Relaxed surfaces of ScRuCo2B2 (Cmmm)

Miller indices refer to the conventional cell with roughly a = 4.9 Å, b = 9.0 Å, c = 2.9 Å. A slab's termination, or an adsorbate's site, needn't be the most stable one. Unless it was free, the lattice is the bulk crystal's, which may come from another functional.

A (110) slab (8 B, 8 Co, 4 Ru and 4 Sc atoms), relaxed in RPBE with the first 12 atoms held:
24
Lattice="2.9877 0 0 0 10.4076 0 0 0 22.2014" pbc="T T F"
Co 1.494 2.666 6.129
Co 1.494 7.87 6.129
Sc 0 5.038 6.518
Sc 0 10.242 6.518
B 0 2.55 7.409
B 0 7.754 7.409
Ru 1.494 1.183 8.381
Co 1.494 3.785 8.381
Ru 1.494 6.387 8.381
Co 1.494 8.988 8.381
B 0 4.987 9.14
B 0 10.191 9.14
Sc 0 2.336 10.561
Co 1.494 4.925 10.562
Sc 0 7.54 10.561
Co 1.494 10.129 10.562
B 0 5.004 12.001
B 0 10.208 12.001
Ru 1.494 3.568 12.724
Ru 1.494 8.772 12.724
Co 1.494 0.96 12.759
Co 1.494 6.164 12.759
B 0 2.181 13.08
B 0 7.385 13.08

A (110) slab (8 B, 8 Co, 4 Ru and 4 Sc atoms), relaxed in RPBE with the first 12 atoms held:
24
Lattice="2.9877 0 0 0 10.4076 0 0 0 22.2014" pbc="T T F"
B 0 2.21 6.619
B 0 7.414 6.619
Co 1.494 0.989 6.944
Co 1.494 6.193 6.944
Ru 1.494 3.596 6.976
Ru 1.494 8.8 6.976
B 0 5.028 7.701
B 0 10.232 7.701
Sc 0 2.366 9.14
Co 1.494 4.967 9.14
Sc 0 7.569 9.14
Co 1.494 10.171 9.14
B 0 5.022 10.569
B 0 10.226 10.569
Ru 1.494 1.224 11.329
Co 1.494 3.775 11.297
Ru 1.494 6.428 11.329
Co 1.494 8.979 11.297
B 0 2.577 12.31
B 0 7.781 12.31
Sc 0 5.052 13.178
Sc 0 10.256 13.178
Co 1.494 2.707 13.581
Co 1.494 7.911 13.581

A (110) slab with N added as an adsorbate (16 B, 16 Co, 1 N, 8 Ru and 8 Sc atoms), relaxed in RPBE with the first 24 atoms held:
49
Lattice="5.9755 0 0 0 10.4076 0 0 0 22.2014" pbc="T T F"
B 0 2.21 6.619
B 2.988 2.21 6.619
B 0 7.414 6.619
B 2.988 7.414 6.619
Co 1.494 0.989 6.944
Co 4.482 0.989 6.944
Co 1.494 6.193 6.944
Co 4.482 6.193 6.944
Ru 1.494 3.596 6.976
Ru 4.482 3.596 6.976
Ru 1.494 8.8 6.976
Ru 4.482 8.8 6.976
B 0 5.028 7.701
B 2.988 5.028 7.701
B 0 10.232 7.701
B 2.988 10.232 7.701
Sc 0 2.366 9.14
Sc 2.988 2.366 9.14
Co 1.494 4.967 9.14
Co 4.482 4.967 9.14
Sc 0 7.569 9.14
Sc 2.988 7.569 9.14
Co 1.494 10.171 9.14
Co 4.482 10.171 9.14
B 2.99 5.016 10.561
B 5.973 5.016 10.561
B 2.991 10.228 10.599
B 5.972 10.227 10.6
Ru 1.494 1.236 11.33
Ru 4.482 1.244 11.313
Co 1.494 3.784 11.294
Co 4.482 3.783 11.296
Ru 1.494 6.422 11.317
Ru 4.481 6.431 11.304
Co 1.494 8.977 11.292
Co 4.481 8.983 11.315
B 0 2.586 12.315
B 2.987 2.586 12.314
B 0.009 7.743 12.3
B 2.979 7.742 12.301
Sc 0.007 5.085 13.174
Sc 2.981 5.085 13.174
Sc 0.016 10.359 13.29
Sc 2.971 10.36 13.291
Co 4.482 7.857 13.532
Co 4.481 2.72 13.576
Co 1.494 2.774 13.578
Co 1.493 7.946 13.574
N 1.493 9.451 14.424

A (110) slab with N added as an adsorbate (16 B, 16 Co, 1 N, 8 Ru and 8 Sc atoms), relaxed in RPBE with the first 24 atoms held:
49
Lattice="5.9755 0 0 0 10.4076 0 0 0 22.2014" pbc="T T F"
B 0 2.21 6.619
B 2.988 2.21 6.619
B 0 7.414 6.619
B 2.988 7.414 6.619
Co 1.494 0.989 6.944
Co 4.482 0.989 6.944
Co 1.494 6.193 6.944
Co 4.482 6.193 6.944
Ru 1.494 3.596 6.976
Ru 4.482 3.596 6.976
Ru 1.494 8.8 6.976
Ru 4.482 8.8 6.976
B 0 5.028 7.701
B 2.988 5.028 7.701
B 0 10.232 7.701
B 2.988 10.232 7.701
Sc 0 2.366 9.14
Sc 2.988 2.366 9.14
Co 1.494 4.967 9.14
Co 4.482 4.967 9.14
Sc 0 7.569 9.14
Sc 2.988 7.569 9.14
Co 1.494 10.171 9.14
Co 4.482 10.171 9.14
B 2.988 10.298 10.531
B 0 5.016 10.598
B 2.988 4.997 10.564
B 0 10.166 10.587
Ru 1.484 1.215 11.336
Ru 4.491 1.215 11.335
Co 1.473 3.77 11.302
Co 4.503 3.771 11.302
Ru 1.506 6.427 11.309
Ru 4.469 6.427 11.309
Co 1.608 8.992 11.321
Co 4.368 8.992 11.321
B 0 7.904 11.948
B 2.988 2.578 12.277
B 0 2.591 12.36
B 2.988 7.748 12.409
Sc 0 10.347 13.147
Sc 2.988 5.037 13.161
Sc 2.988 10.22 13.196
Sc 0 5.068 13.31
Co 1.247 7.783 13.539
Co 4.729 7.784 13.539
Co 1.543 2.681 13.584
Co 4.432 2.679 13.585
N 0 6.963 14.476

A (110) slab with N added as an adsorbate (16 B, 16 Co, 1 N, 8 Ru and 8 Sc atoms), relaxed in RPBE with the first 24 atoms held:
49
Lattice="5.9755 0 0 0 10.4076 0 0 0 22.2014" pbc="T T F"
B 0 2.21 6.619
B 2.988 2.21 6.619
B 0 7.414 6.619
B 2.988 7.414 6.619
Co 1.494 0.989 6.944
Co 4.482 0.989 6.944
Co 1.494 6.193 6.944
Co 4.482 6.193 6.944
Ru 1.494 3.596 6.976
Ru 4.482 3.596 6.976
Ru 1.494 8.8 6.976
Ru 4.482 8.8 6.976
B 0 5.028 7.701
B 2.988 5.028 7.701
B 0 10.232 7.701
B 2.988 10.232 7.701
Sc 0 2.366 9.14
Sc 2.988 2.366 9.14
Co 1.494 4.967 9.14
Co 4.482 4.967 9.14
Sc 0 7.569 9.14
Sc 2.988 7.569 9.14
Co 1.494 10.171 9.14
Co 4.482 10.171 9.14
B 0.001 5.053 10.558
B 2.987 5.053 10.558
B 2.993 10.229 10.6
B 5.97 10.229 10.6
Ru 1.494 1.228 11.287
Ru 4.482 1.233 11.337
Co 1.494 3.802 11.319
Co 4.482 3.791 11.273
Ru 1.494 6.432 11.321
Ru 4.482 6.437 11.315
Co 1.494 8.978 11.317
Co 4.482 8.973 11.304
B 0.012 2.64 12.251
B 2.976 2.64 12.251
B 2.991 7.797 12.328
B 5.972 7.797 12.328
Sc 2.99 5.077 13.171
Sc 5.974 5.077 13.171
Sc 0.033 10.29 13.293
Sc 2.955 10.29 13.293
Co 4.482 2.746 13.51
Co 1.494 2.476 13.563
Co 1.494 7.769 13.583
Co 4.482 7.82 13.595
N 1.494 0.944 14.364

A (110) slab (16 B, 16 Co, 8 Ru and 8 Sc atoms), relaxed in RPBE with the first 24 atoms held:
48
Lattice="5.9755 0 0 0 10.4076 0 0 0 22.2014" pbc="T T F"
B 0 2.21 6.619
B 2.988 2.21 6.619
B 0 7.414 6.619
B 2.988 7.414 6.619
Co 1.494 0.989 6.944
Co 4.482 0.989 6.944
Co 1.494 6.193 6.944
Co 4.482 6.193 6.944
Ru 1.494 3.596 6.976
Ru 4.482 3.596 6.976
Ru 1.494 8.8 6.976
Ru 4.482 8.8 6.976
B 0 5.028 7.701
B 2.988 5.028 7.701
B 0 10.232 7.701
B 2.988 10.232 7.701
Sc 0 2.366 9.14
Sc 2.988 2.366 9.14
Co 1.494 4.967 9.14
Co 4.482 4.967 9.14
Sc 0 7.569 9.14
Sc 2.988 7.569 9.14
Co 1.494 10.171 9.14
Co 4.482 10.171 9.14
B 0 5.021 10.571
B 2.988 5.02 10.571
B 0 10.225 10.571
B 2.988 10.227 10.57
Ru 1.494 1.224 11.33
Ru 4.482 1.224 11.329
Co 1.493 3.772 11.297
Co 4.483 3.772 11.297
Ru 1.494 6.427 11.327
Ru 4.481 6.427 11.327
Co 1.497 8.977 11.297
Co 4.478 8.977 11.297
B 0 2.576 12.32
B 2.988 2.575 12.318
B 0 7.781 12.31
B 2.988 7.775 12.323
Sc 0 5.053 13.177
Sc 2.988 5.052 13.175
Sc 2.988 10.25 13.177
Sc 0 10.259 13.174
Co 1.495 2.709 13.58
Co 4.48 2.707 13.58
Co 1.486 7.904 13.578
Co 4.49 7.905 13.578
